Relaxed structures: Fm-3m YB12(100) on Pnma IrSi(011)

4 cells of YB12(100) on 3 of IrSi(011), with [011] along [100]; the film is strained by +4.4% and −0.3% in the plane and −0.9% along its normal. The learned potential PET-MAD placed the film on the substrate, for up to three pairs of terminations. DFT then relaxed up to 6 Å on each side of the interface, with the rest of the substrate held and the rest of the film rigid, and the same atoms of each slab alone.

The interface (144 B, 48 Ir, 48 Si and 12 Y atoms), relaxed in r2SCAN+rVV10:
252
Lattice="5.5291 0 0 0 21.1134 0 0 0 34.56" pbc="T T F"
Si 1.788 1.014 6.724
Si 0.975 4.537 6.727
Si 1.788 8.051 6.724
Si 0.975 11.574 6.727
Si 1.788 15.089 6.724
Si 0.975 18.612 6.727
Ir 2.784 3.061 7.353
Ir 5.508 6.583 7.357
Ir 2.784 10.099 7.353
Ir 5.508 13.62 7.357
Ir 2.784 17.136 7.353
Ir 5.508 20.658 7.357
Ir 0.074 2.496 7.569
Ir 2.689 6.018 7.579
Ir 0.074 9.534 7.569
Ir 2.689 13.055 7.579
Ir 0.074 16.572 7.569
Ir 2.689 20.093 7.579
Si 3.812 1.033 8.228
Si 4.481 4.549 8.233
Si 3.812 8.07 8.228
Si 4.481 11.587 8.233
Si 3.812 15.108 8.228
Si 4.481 18.624 8.233
Si 1.733 2.49 9.375
Si 1.025 6.008 9.379
Si 1.733 9.528 9.375
Si 1.025 13.046 9.379
Si 1.733 16.566 9.375
Si 1.025 20.084 9.379
Ir 0.002 0.98 10.174
Ir 2.757 4.497 10.174
Ir 0.002 8.018 10.174
Ir 2.757 11.535 10.174
Ir 0.002 15.056 10.174
Ir 2.757 18.573 10.174
Ir 2.779 0.499 10.357
Ir 5.511 4.019 10.364
Ir 2.779 7.537 10.357
Ir 5.511 11.057 10.364
Ir 2.779 14.575 10.357
Ir 5.511 18.095 10.364
Si 3.754 2.514 11.183
Si 4.536 6.035 11.184
Si 3.754 9.552 11.183
Si 4.536 13.073 11.184
Si 3.754 16.59 11.183
Si 4.536 20.111 11.184
Si 1.033 0.432 12.238
Si 1.757 4.019 12.242
Si 1 7.509 12.245
Si 1.727 10.986 12.238
Si 1.004 14.574 12.241
Si 1.76 18.067 12.245
Ir 5.528 2.489 12.987
Ir 5.466 9.545 13.038
Ir 2.762 13.045 12.985
Ir 2.822 20.105 13.039
Ir 2.764 6.057 13.106
Ir 5.524 16.61 13.1
Ir 2.768 1.994 13.282
Ir 0.004 5.56 13.326
Ir 5.521 12.548 13.285
Ir 2.754 16.117 13.325
Ir 2.7 9.031 13.366
Ir 0.058 19.588 13.368
Si 4.542 0.502 14.044
Si 3.795 4.039 13.975
Si 3.747 11.056 14.045
Si 4.492 14.595 13.973
Si 4.483 7.563 14.056
Si 3.806 18.12 14.053
Si 1.042 1.908 15.056
Si 1.714 12.462 15.055
Si 1.741 5.415 15.177
Si 0.947 8.96 15.16
Si 1.013 15.972 15.175
Si 1.806 19.515 15.161
Ir 5.479 3.94 15.781
Ir 2.805 14.496 15.776
Ir 2.866 0.427 15.917
Ir 5.418 10.983 15.931
Ir 2.717 3.329 16.02
Ir 0.039 13.882 16.018
Ir 2.731 7.454 16.055
Ir 2.598 10.522 16.118
Ir 0.023 18.013 16.061
Ir 0.157 21.077 16.12
Ir 0.001 6.928 16.177
Ir 2.754 17.48 16.169
Si 4.57 1.978 16.775
Si 3.794 5.354 16.84
Si 3.713 12.537 16.772
Si 4.492 15.909 16.836
Si 4.415 9.051 16.92
Si 3.867 19.609 16.912
B 0.242 3.14 17.939
B 2.512 13.699 17.935
B 2.493 1.064 17.951
B 2.402 6.36 18.013
B 0.377 8.152 18.041
B 0.262 11.625 17.961
B 0.351 16.911 18.016
B 2.385 18.703 18.037
B 0.584 1.324 18.06
B 1.91 2.747 18.074
B 2.065 8.13 18.072
B 2.174 11.878 18.054
B 0.843 13.308 18.078
B 0.694 18.672 18.082
B 0.744 6.439 18.236
B 2.008 16.995 18.229
B 3.486 5.326 19.045
B 4.794 15.883 19.045
B 4.847 3.947 19.115
B 4.862 9.062 19.118
B 3.439 14.507 19.108
B 3.433 19.623 19.105
B 3.363 0.291 19.213
B 3.089 9.06 19.174
B 4.921 10.848 19.221
B 5.204 19.608 19.189
B 5.248 0.355 19.309
B 3.075 3.619 19.266
B 3.036 10.91 19.3
B 5.209 14.179 19.286
B 5.207 5.654 19.418
B 3.075 16.21 19.407
B 2.273 4.657 20.449
B 4.019 6.466 20.437
B 4.048 8.162 20.443
B 0.379 9.867 20.408
B 4.249 17.025 20.439
B 4.213 18.719 20.445
B 0.611 20.447 20.449
B 2.39 20.418 20.409
B 4.201 1.21 20.479
Y 1.43 2.002 20.506
B 4.162 2.892 20.471
B 0.489 4.578 20.493
Y 1.342 7.348 20.525
B 2.157 9.89 20.452
B 4.063 11.769 20.479
Y 1.327 12.558 20.503
B 4.096 13.449 20.473
B 2.276 15.136 20.495
B 0.493 15.221 20.453
Y 1.413 17.903 20.528
B 5.15 0.286 21.641
B 5.066 5.579 21.623
B 5.03 10.841 21.648
B 3.221 16.134 21.638
B 3.255 0.281 21.664
B 3.241 3.785 21.731
B 5.076 3.757 21.729
B 3.181 5.566 21.691
B 5.014 9.032 21.721
B 3.169 9.063 21.722
B 3.138 10.839 21.656
B 3.216 14.328 21.744
B 5.054 14.329 21.711
B 5.103 16.127 21.683
B 3.279 19.599 21.736
B 5.124 19.61 21.709
B 0.468 1.139 22.871
B 2.299 1.137 22.879
B 0.447 2.926 22.944
B 0.468 6.417 22.871
B 2.299 6.416 22.879
B 0.447 8.204 22.944
B 0.468 11.696 22.871
B 2.299 11.694 22.879
B 0.447 13.483 22.944
B 0.468 16.974 22.871
B 2.299 16.973 22.879
B 0.447 18.761 22.944
B 2.325 2.931 22.956
B 2.325 8.21 22.956
B 2.325 13.488 22.956
B 2.325 18.766 22.956
B 1.355 0.267 24.15
B 3.285 1.939 24.133
B 1.335 3.856 24.14
B 1.355 5.545 24.15
B 3.285 7.217 24.133
B 1.335 9.135 24.14
B 1.355 10.823 24.15
B 3.285 12.496 24.133
B 1.335 14.413 24.14
B 1.355 16.102 24.15
B 3.285 17.774 24.133
B 1.335 19.692 24.14
B 5.067 1.956 24.162
Y 4.164 4.673 24.161
B 5.067 7.234 24.162
Y 4.164 9.951 24.161
B 5.067 12.512 24.162
Y 4.164 15.229 24.161
B 5.067 17.791 24.162
Y 4.164 20.508 24.161
B 2.351 2.954 25.249
B 2.351 8.232 25.249
B 2.351 13.51 25.249
B 2.351 18.789 25.249
B 2.313 1.155 25.41
B 0.484 2.924 25.404
B 2.313 6.434 25.41
B 0.484 8.203 25.404
B 2.313 11.712 25.41
B 0.484 13.481 25.404
B 2.313 16.991 25.41
B 0.484 18.759 25.404
B 0.486 1.143 25.462
B 0.486 6.422 25.462
B 0.486 11.7 25.462
B 0.486 16.978 25.462
B 3.287 3.821 26.418
B 3.287 9.099 26.418
B 3.287 14.377 26.418
B 3.287 19.656 26.418
B 3.175 0.3 26.681
B 5.091 3.719 26.701
B 3.175 5.578 26.681
B 5.091 8.998 26.701
B 3.175 10.857 26.681
B 5.091 14.276 26.701
B 3.175 16.135 26.681
B 5.091 19.555 26.701
B 5.188 0.373 26.804
B 5.188 5.651 26.804
B 5.188 10.93 26.804
B 5.188 16.208 26.804
B 4.047 1.431 27.625
B 0.774 4.541 27.595
B 4.047 6.71 27.625
B 0.774 9.82 27.595
B 4.047 11.988 27.625
B 0.774 15.098 27.595
B 4.047 17.267 27.625
B 0.774 20.376 27.595
Y 1.408 1.989 27.759
B 2.475 4.371 27.83
Y 1.408 7.268 27.759
B 2.475 9.649 27.83
Y 1.408 12.546 27.759
B 2.475 14.928 27.83
Y 1.408 17.824 27.759
B 2.475 20.206 27.83
B 3.806 3.068 27.875
B 3.806 8.347 27.875
B 3.806 13.625 27.875
B 3.806 18.904 27.875

The strained slab of Fm-3m YB12(100) alone (144 B and 12 Y atoms), relaxed in r2SCAN+rVV10:
156
Lattice="5.5291 0 0 0 21.1134 0 0 0 23.04" pbc="T T F"
B 1.957 2.728 6.592
B 1.957 8.006 6.592
B 1.957 13.284 6.592
B 1.958 18.563 6.592
B 2.414 1.153 6.712
B 0.797 1.497 6.73
B 0.381 3.112 6.682
B 2.414 6.432 6.712
B 0.797 6.776 6.73
B 0.381 8.39 6.682
B 2.414 11.71 6.712
B 0.797 12.054 6.73
B 0.381 13.669 6.682
B 2.414 16.988 6.712
B 0.797 17.332 6.73
B 0.381 18.947 6.682
B 3.448 0.155 7.507
B 4.83 4.046 7.489
B 3.448 5.434 7.507
B 4.83 9.325 7.489
B 3.448 10.712 7.507
B 4.83 14.603 7.489
B 3.448 15.99 7.507
B 4.83 19.882 7.489
B 3.094 3.714 7.589
B 3.094 8.992 7.589
B 3.094 14.271 7.59
B 3.094 19.549 7.589
B 5.208 0.493 7.749
B 5.208 5.771 7.749
B 5.208 11.049 7.749
B 5.208 16.328 7.749
B 4.092 1.258 8.909
B 4.077 2.974 8.9
B 0.473 4.649 8.907
B 2.306 4.638 8.895
B 4.092 6.536 8.909
B 4.077 8.252 8.9
B 0.473 9.927 8.907
B 2.306 9.916 8.895
B 4.092 11.814 8.909
B 4.077 13.53 8.9
B 0.473 15.205 8.907
B 2.306 15.195 8.895
B 4.092 17.093 8.909
B 4.076 18.809 8.9
B 0.473 20.484 8.907
B 2.306 20.473 8.895
Y 1.384 2.086 9.133
Y 1.384 7.364 9.133
Y 1.384 12.643 9.133
Y 1.384 17.921 9.133
B 5.063 0.335 10.141
B 3.188 0.356 10.144
B 3.188 5.634 10.144
B 5.063 5.613 10.141
B 3.188 10.912 10.144
B 5.063 10.892 10.141
B 3.188 16.191 10.144
B 5.063 16.17 10.141
B 5.071 3.804 10.178
B 5.071 9.083 10.178
B 5.071 14.361 10.178
B 5.071 19.639 10.178
B 3.242 3.859 10.252
B 3.242 9.137 10.252
B 3.242 14.415 10.252
B 3.242 19.694 10.252
B 0.456 1.191 11.37
B 2.287 1.189 11.379
B 0.435 2.978 11.443
B 0.456 6.469 11.37
B 2.287 6.468 11.379
B 0.435 8.256 11.443
B 0.456 11.747 11.37
B 2.287 11.746 11.379
B 0.435 13.534 11.443
B 0.456 17.026 11.37
B 2.287 17.024 11.379
B 0.435 18.813 11.443
B 2.313 2.983 11.455
B 2.313 8.261 11.455
B 2.313 13.54 11.455
B 2.313 18.818 11.455
B 1.343 0.318 12.649
B 3.273 1.991 12.633
B 1.323 3.908 12.64
B 1.343 5.597 12.649
B 3.273 7.269 12.633
B 1.323 9.187 12.64
B 1.343 10.875 12.649
B 3.273 12.547 12.633
B 1.323 14.465 12.64
B 1.343 16.153 12.649
B 3.273 17.826 12.633
B 1.323 19.743 12.64
B 5.055 2.007 12.661
Y 4.152 4.724 12.66
B 5.055 7.286 12.661
Y 4.152 10.003 12.66
B 5.055 12.564 12.661
Y 4.152 15.281 12.66
B 5.055 17.842 12.661
Y 4.152 20.559 12.66
B 2.339 3.005 13.748
B 2.339 8.284 13.748
B 2.339 13.562 13.748
B 2.339 18.84 13.748
B 2.301 1.207 13.909
B 0.472 2.976 13.903
B 2.301 6.485 13.909
B 0.472 8.254 13.903
B 2.301 11.764 13.909
B 0.472 13.533 13.903
B 2.301 17.042 13.909
B 0.472 18.811 13.903
B 0.474 1.195 13.961
B 0.474 6.473 13.961
B 0.474 11.752 13.961
B 0.474 17.03 13.961
B 3.276 3.872 14.918
B 3.276 9.151 14.918
B 3.276 14.429 14.918
B 3.276 19.707 14.918
B 3.163 0.352 15.181
B 5.08 3.771 15.2
B 3.163 5.63 15.181
B 5.08 9.05 15.2
B 3.163 10.908 15.181
B 5.08 14.328 15.2
B 3.163 16.187 15.181
B 5.08 19.606 15.2
B 5.176 0.425 15.304
B 5.176 5.703 15.304
B 5.176 10.981 15.304
B 5.176 16.26 15.304
B 4.035 1.483 16.124
B 0.762 4.593 16.095
B 4.035 6.762 16.124
B 0.762 9.871 16.095
B 4.035 12.04 16.124
B 0.762 15.149 16.095
B 4.035 17.318 16.124
B 0.762 20.428 16.095
Y 1.396 2.041 16.258
B 2.463 4.423 16.329
Y 1.396 7.319 16.258
B 2.463 9.701 16.329
Y 1.396 12.598 16.258
B 2.463 14.979 16.329
Y 1.396 17.876 16.258
B 2.463 20.258 16.329
B 3.794 3.12 16.374
B 3.794 8.399 16.374
B 3.794 13.677 16.374
B 3.794 18.955 16.374

The interface (144 B, 48 Ir, 48 Si and 12 Y atoms), relaxed in r2SCAN+rVV10:
252
Lattice="5.5291 0 0 0 21.1134 0 0 0 34.56" pbc="T T F"
Si 1.788 1.014 6.619
Si 0.975 4.537 6.622
Si 1.788 8.051 6.619
Si 0.975 11.574 6.622
Si 1.788 15.089 6.619
Si 0.975 18.612 6.622
Ir 2.784 3.061 7.248
Ir 2.784 10.099 7.248
Ir 2.784 17.136 7.248
Ir 5.508 6.583 7.252
Ir 5.508 13.62 7.252
Ir 5.508 20.658 7.252
Ir 0.074 2.496 7.464
Ir 2.689 6.018 7.474
Ir 0.074 9.534 7.464
Ir 2.689 13.055 7.474
Ir 0.074 16.572 7.464
Ir 2.689 20.093 7.474
Si 3.812 1.033 8.123
Si 4.481 4.549 8.128
Si 3.812 8.07 8.123
Si 4.481 11.587 8.128
Si 3.812 15.108 8.123
Si 4.481 18.624 8.128
Si 1.733 2.49 9.27
Si 1.025 6.008 9.274
Si 1.733 9.528 9.27
Si 1.025 13.046 9.274
Si 1.733 16.566 9.27
Si 1.025 20.084 9.274
Ir 0.002 0.98 10.069
Ir 2.757 4.497 10.069
Ir 0.002 8.018 10.069
Ir 2.757 11.535 10.069
Ir 0.002 15.056 10.069
Ir 2.757 18.573 10.069
Ir 2.779 0.499 10.252
Ir 5.511 4.019 10.259
Ir 2.779 7.537 10.252
Ir 5.511 11.057 10.259
Ir 2.779 14.575 10.252
Ir 5.511 18.095 10.259
Si 3.754 2.514 11.078
Si 4.536 6.035 11.079
Si 3.754 9.552 11.078
Si 4.536 13.073 11.079
Si 3.754 16.59 11.078
Si 4.536 20.111 11.079
Si 1.007 0.455 12.148
Si 1.714 3.999 12.114
Si 1.728 10.986 12.144
Si 1.015 14.562 12.132
Si 1.747 18.084 12.137
Si 0.982 7.581 12.155
Ir 2.774 13.041 12.832
Ir 5.472 2.538 12.894
Ir 2.753 6.041 12.852
Ir 5.521 16.62 12.931
Ir 2.763 20.086 12.967
Ir 5.521 9.586 13.078
Ir 2.706 1.978 13.214
Ir 5.526 5.588 13.162
Ir 0.018 12.562 13.195
Ir 2.755 9.056 13.329
Ir 2.75 16.113 13.293
Ir 0.009 19.639 13.281
Si 3.745 4.088 13.834
Si 4.457 14.595 13.83
Si 4.461 0.544 13.904
Si 4.476 7.532 13.979
Si 3.762 11.116 14.007
Si 3.798 18.127 13.985
Si 1.019 1.959 15.019
Si 1.776 5.528 15.004
Si 1.828 12.676 15.023
Si 1.062 16.126 15.053
Si 1.742 19.666 15.111
Si 1.053 9.035 15.153
Ir 5.485 4.014 15.527
Ir 0.06 14.071 15.773
Ir 2.732 3.377 15.863
Ir 5.474 11.107 15.935
Ir 5.514 18.114 15.902
Ir 5.49 0.072 15.992
Ir 5.525 6.927 16.082
Ir 2.828 14.688 16.122
Ir 2.715 0.553 16.228
Ir 2.684 7.522 16.229
Ir 2.742 17.609 16.229
Ir 2.664 10.712 16.261
Si 4.368 9.074 16.492
Si 3.813 19.641 16.589
Si 4.568 2.16 16.74
Si 3.788 5.408 16.663
Si 4.639 16.091 16.726
Si 3.92 12.646 16.76
B 0.085 1.039 18.23
B 1.817 1.053 18.237
B 1.82 6.651 18.238
B 0.032 11.672 18.205
B 0.102 17.156 18.237
B 3.34 3.074 18.321
Y 0.851 3.993 18.32
B 3.45 8.301 18.318
B 3.429 9.977 18.321
B 1.755 11.647 18.269
B 1.823 17.125 18.297
B 3.277 18.755 18.303
B 3.226 20.657 18.26
B 0.064 6.622 18.384
Y 0.889 9.142 18.359
B 3.328 13.685 18.373
Y 0.83 14.421 18.432
B 3.296 15.34 18.351
Y 0.82 19.646 18.379
B 3.459 4.731 18.471
B 4.554 2.145 19.264
B 4.513 12.72 19.336
B 4.531 16.172 19.347
B 4.492 0.289 19.41
B 4.513 10.869 19.425
B 4.505 18.003 19.41
B 2.593 2.088 19.48
B 4.545 5.644 19.501
B 4.531 7.467 19.47
B 2.553 12.671 19.491
B 2.613 0.324 19.613
B 2.616 5.674 19.562
B 2.635 7.443 19.583
B 2.638 10.895 19.579
B 2.615 16.248 19.589
B 2.58 17.999 19.616
B 5.425 2.996 20.592
B 1.717 2.973 20.721
B 5.401 4.794 20.725
B 5.396 8.294 20.716
B 5.389 10.071 20.716
B 5.374 13.537 20.662
B 5.412 15.325 20.66
B 5.36 18.822 20.695
B 5.366 20.604 20.708
B 1.72 4.807 20.785
B 1.719 8.28 20.785
B 1.728 10.069 20.796
B 1.684 13.531 20.753
B 1.735 15.365 20.804
B 1.676 18.837 20.803
B 1.707 20.626 20.829
Y 3.547 1.236 21.945
B 4.465 3.799 21.932
Y 3.56 11.798 21.933
B 4.452 14.401 21.939
B 0.713 0.43 21.968
B 0.7 2.125 21.958
B 2.664 3.833 21.966
B 0.747 5.703 21.98
Y 3.567 6.541 21.952
B 0.742 7.393 21.991
B 2.669 9.144 22.006
B 4.449 9.141 21.981
B 0.743 10.983 21.969
B 0.712 12.671 21.981
B 2.661 14.4 21.978
B 0.713 16.252 21.964
Y 3.55 17.097 21.968
B 0.707 17.942 21.993
B 2.659 19.69 22.011
B 4.438 19.678 21.976
B 1.704 4.795 23.178
B 5.357 4.794 23.187
B 1.704 10.073 23.178
B 5.357 10.073 23.187
B 1.704 15.351 23.178
B 5.357 15.351 23.187
B 1.704 20.63 23.178
B 5.357 20.629 23.187
B 1.684 3.002 23.251
B 5.381 3.006 23.261
B 1.684 8.281 23.251
B 5.381 8.285 23.261
B 1.684 13.559 23.251
B 5.381 13.563 23.261
B 1.684 18.837 23.251
B 5.381 18.841 23.261
B 4.465 0.346 24.438
B 2.636 0.387 24.403
B 4.465 5.625 24.438
B 2.636 5.665 24.403
B 2.636 10.943 24.403
B 4.465 10.903 24.438
B 2.636 16.222 24.403
B 4.465 16.181 24.438
B 4.451 2.142 24.483
B 2.589 2.163 24.469
B 2.589 7.441 24.469
B 4.451 7.42 24.483
B 2.589 12.72 24.469
B 4.451 12.699 24.483
B 2.589 17.998 24.469
B 4.451 17.977 24.483
Y 0.775 3.908 25.502
Y 0.775 9.186 25.502
Y 0.775 14.464 25.502
Y 0.775 19.743 25.502
B 1.679 1.228 25.717
B 5.406 1.197 25.714
B 3.488 3.056 25.715
B 3.531 4.761 25.71
B 1.679 6.506 25.717
B 5.406 6.476 25.714
B 3.488 8.334 25.715
B 3.531 10.039 25.71
B 1.679 11.785 25.717
B 5.406 11.754 25.714
B 3.488 13.613 25.715
B 3.531 15.318 25.71
B 5.406 17.032 25.714
B 1.679 17.063 25.717
B 3.488 18.891 25.715
B 3.531 20.596 25.71
B 4.597 2.282 26.866
B 4.597 7.56 26.866
B 4.597 12.839 26.866
B 4.597 18.117 26.866
B 2.478 0.228 26.959
B 2.478 5.506 26.959
B 2.478 10.784 26.959
B 2.478 16.063 26.959
B 2.858 1.934 27.145
B 2.858 7.213 27.145
B 2.858 12.491 27.145
B 2.858 17.77 27.145
B 4.21 0.576 27.15
B 4.21 5.855 27.15
B 4.21 11.133 27.15
B 4.21 16.411 27.15
B 0.183 3.277 27.887
B 1.351 4.513 27.938
B 0.183 8.556 27.887
B 1.351 9.791 27.938
B 0.183 13.834 27.887
B 1.351 15.07 27.938
B 0.183 19.112 27.887
B 1.351 20.348 27.938
B 1.814 2.916 27.955
B 5.265 4.887 27.964
B 1.814 8.194 27.955
B 5.265 10.165 27.964
B 1.814 13.472 27.955
B 5.265 15.443 27.964
B 1.814 18.751 27.955
B 5.265 20.722 27.964

The strained slab of Fm-3m YB12(100) alone (144 B and 12 Y atoms), relaxed in r2SCAN+rVV10:
156
Lattice="5.5291 0 0 0 21.1134 0 0 0 23.04" pbc="T T F"
B 3.182 4.907 6.637
B 3.183 10.185 6.637
B 3.182 15.463 6.637
B 3.183 20.742 6.637
B 1.826 0.947 6.67
B 1.826 6.225 6.67
B 1.826 11.504 6.67
B 1.826 16.782 6.67
Y 0.771 3.837 6.767
Y 0.771 9.116 6.767
Y 0.771 14.394 6.767
Y 0.771 19.673 6.767
B 0.106 1.123 6.938
B 3.425 3.257 6.913
B 0.106 6.401 6.938
B 3.425 8.535 6.913
B 0.106 11.68 6.938
B 3.425 13.814 6.913
B 0.106 16.958 6.938
B 3.425 19.092 6.913
B 4.542 2.212 7.72
B 4.542 7.49 7.72
B 4.542 12.768 7.72
B 4.542 18.047 7.72
B 4.435 0.28 7.828
B 2.523 2.129 7.839
B 4.435 5.558 7.828
B 2.523 7.408 7.839
B 4.435 10.837 7.828
B 2.523 12.686 7.839
B 4.435 16.115 7.828
B 2.523 17.964 7.839
B 2.612 0.362 8.085
B 2.612 5.64 8.085
B 2.612 10.918 8.085
B 2.612 16.197 8.085
B 1.651 2.98 9.114
B 5.359 2.981 9.069
B 5.343 4.757 9.121
B 1.651 8.258 9.114
B 5.359 8.259 9.069
B 5.343 10.036 9.121
B 1.651 13.537 9.114
B 5.359 13.537 9.069
B 5.343 15.314 9.121
B 1.651 18.815 9.114
B 5.359 18.816 9.069
B 5.343 20.592 9.121
B 1.69 4.78 9.245
B 1.69 10.058 9.245
B 1.69 15.336 9.245
B 1.69 20.615 9.245
B 0.68 0.403 10.381
Y 3.505 1.217 10.394
B 0.693 2.097 10.371
B 2.616 3.777 10.395
B 4.409 3.786 10.365
B 0.68 5.681 10.381
Y 3.505 6.495 10.394
B 0.693 7.376 10.371
B 2.616 9.056 10.395
B 4.409 9.065 10.365
B 0.68 10.959 10.381
Y 3.505 11.774 10.394
B 0.693 12.654 10.371
B 2.616 14.334 10.395
B 4.409 14.343 10.365
B 0.68 16.238 10.381
Y 3.505 17.052 10.394
B 0.693 17.932 10.371
B 2.616 19.613 10.395
B 4.409 19.621 10.365
B 1.664 4.759 11.588
B 5.318 4.758 11.596
B 1.664 10.037 11.588
B 5.318 10.037 11.596
B 1.664 15.315 11.588
B 5.318 15.315 11.596
B 1.664 20.594 11.588
B 5.318 20.593 11.596
B 1.645 2.966 11.661
B 5.341 2.97 11.671
B 1.645 8.245 11.661
B 5.341 8.248 11.671
B 1.645 13.523 11.661
B 5.341 13.527 11.671
B 1.645 18.801 11.661
B 5.341 18.805 11.671
B 4.426 0.31 12.848
B 2.596 0.35 12.812
B 2.596 5.629 12.812
B 4.426 5.589 12.848
B 2.596 10.907 12.812
B 4.426 10.867 12.848
B 4.426 16.145 12.848
B 2.596 16.186 12.812
B 2.55 2.127 12.878
B 4.411 2.106 12.893
B 2.55 7.405 12.878
B 4.411 7.384 12.893
B 2.55 12.684 12.878
B 4.411 12.663 12.893
B 4.411 17.941 12.893
B 2.55 17.962 12.878
Y 0.735 3.872 13.912
Y 0.735 9.15 13.912
Y 0.735 14.428 13.912
Y 0.735 19.707 13.912
B 1.64 1.192 14.127
B 5.366 1.161 14.123
B 3.449 3.02 14.125
B 3.491 4.725 14.12
B 5.366 6.44 14.123
B 1.64 6.47 14.127
B 3.449 8.298 14.125
B 3.491 10.003 14.12
B 1.64 11.749 14.127
B 5.366 11.718 14.123
B 3.449 13.577 14.125
B 3.491 15.282 14.12
B 1.64 17.027 14.127
B 5.366 16.997 14.123
B 3.449 18.855 14.125
B 3.491 20.56 14.12
B 4.558 2.246 15.276
B 4.558 7.524 15.276
B 4.558 12.803 15.276
B 4.558 18.081 15.276
B 2.438 0.192 15.368
B 2.438 5.47 15.368
B 2.438 10.748 15.368
B 2.438 16.027 15.368
B 4.171 0.54 15.56
B 2.818 1.898 15.554
B 4.171 5.819 15.56
B 2.818 7.177 15.554
B 4.171 11.097 15.56
B 2.818 12.455 15.554
B 4.171 16.375 15.56
B 2.818 17.733 15.554
B 0.144 3.241 16.297
B 1.311 4.477 16.348
B 0.144 8.52 16.297
B 1.311 9.755 16.348
B 0.144 13.798 16.297
B 1.311 15.034 16.348
B 0.144 19.076 16.297
B 1.311 20.312 16.348
B 1.774 2.88 16.364
B 5.225 4.851 16.374
B 1.774 8.158 16.364
B 5.225 10.129 16.374
B 1.774 13.436 16.364
B 5.225 15.407 16.374
B 1.774 18.715 16.364
B 5.225 20.686 16.374
